Relaxed crystal structures

Bi2Ga4O9 (Pbam), relaxed in r2SCANh:
{"group": "Pbam", "cell": {"a": 7.953, "b": 8.281, "c": 5.887}, "sites": [["Bi", "4g", 0.1755, 0.3298, 0], ["Ga", "4e", 0, 0, 0.2583], ["Ga", "4h", 0.1494, 0.6631, 0.5], ["O", "2d", 0, 0.5, 0.5], ["O", "4g", 0.1467, 0.0692, 0], ["O", "4h", 0.1321, 0.0926, 0.5], ["O", "8i", 0.1308, 0.7933, 0.2435]]}

Bi2O2(TeO3) (Aem2), relaxed in r2SCANh:
{"group": "Aem2", "cell": {"a": 11.689, "b": 16.551, "c": 5.515}, "sites": [["Bi", "4c", 0.1226, 0.25, 0], ["Bi", "4c", 0.3736, 0.25, 0.477], ["Bi", "8d", 0.1064, 0.085, 0.4583], ["Te", "8d", 0.3655, 0.0818, 0.9618], ["O", "4a", 0, 0, 0.2656], ["O", "4c", 0.2096, 0.25, 0.3418], ["O", "8d", 0.0222, 0.1592, 0.1762], ["O", "8d", 0.2349, 0.0466, 0.1217], ["O", "8d", 0.2956, 0.1591, 0.7657], ["O", "8d", 0.4289, 0.1476, 0.2026]]}

Sr2TmBiO6 (P21/c), relaxed in r2SCANh:
{"group": "P2_1/c", "cell": {"a": 5.845, "b": 5.934, "c": 10.152, "beta": 125.05}, "sites": [["Sr", "4e", 0.2596, 0.0396, 0.7501], ["Tm", "2a", 0, 0, 0], ["Bi", "2d", 0.5, 0, 0.5], ["O", "4e", 0.1721, 0.0265, 0.2566], ["O", "4e", 0.2591, 0.7036, 0.044], ["O", "4e", 0.3445, 0.2153, 0.0456]]}

BiTaO4 (Pnna), relaxed in r2SCANh:
{"group": "Pnna", "cell": {"a": 5.645, "b": 11.782, "c": 4.971}, "sites": [["Bi", "4c", 0.25, 0, 0.2199], ["Ta", "4d", 0.6364, 0.25, 0.25], ["O", "8e", 0.0848, 0.0977, 0.9127], ["O", "8e", 0.1441, 0.6961, 0.0064]]}

Ba2Bi2O2Te3 (C2/m), relaxed in r2SCANh:
{"group": "C2/m", "cell": {"a": 14.671, "b": 4.399, "c": 10.099, "beta": 122.06}, "sites": [["Ba", "4i", 0.1127, 0, 0.4051], ["Bi", "4i", 0.313, 0, 0.8564], ["O", "4i", 0.3123, 0, 0.6486], ["Te", "2a", 0, 0, 0], ["Te", "4i", 0.3617, 0, 0.2684]]}

Ca3Bi2Te6 (R-3m), relaxed in r2SCANh:
{"group": "R-3m", "cell": {"a": 4.464, "c": 65.673}, "sites": [["Ca", "3a", 0, 0, 0], ["Ca", "6c", 0, 0, 0.2768], ["Bi", "6c", 0, 0, 0.4494], ["Te", "6c", 0, 0, 0.0847], ["Te", "6c", 0, 0, 0.1921], ["Te", "6c", 0, 0, 0.3616]]}
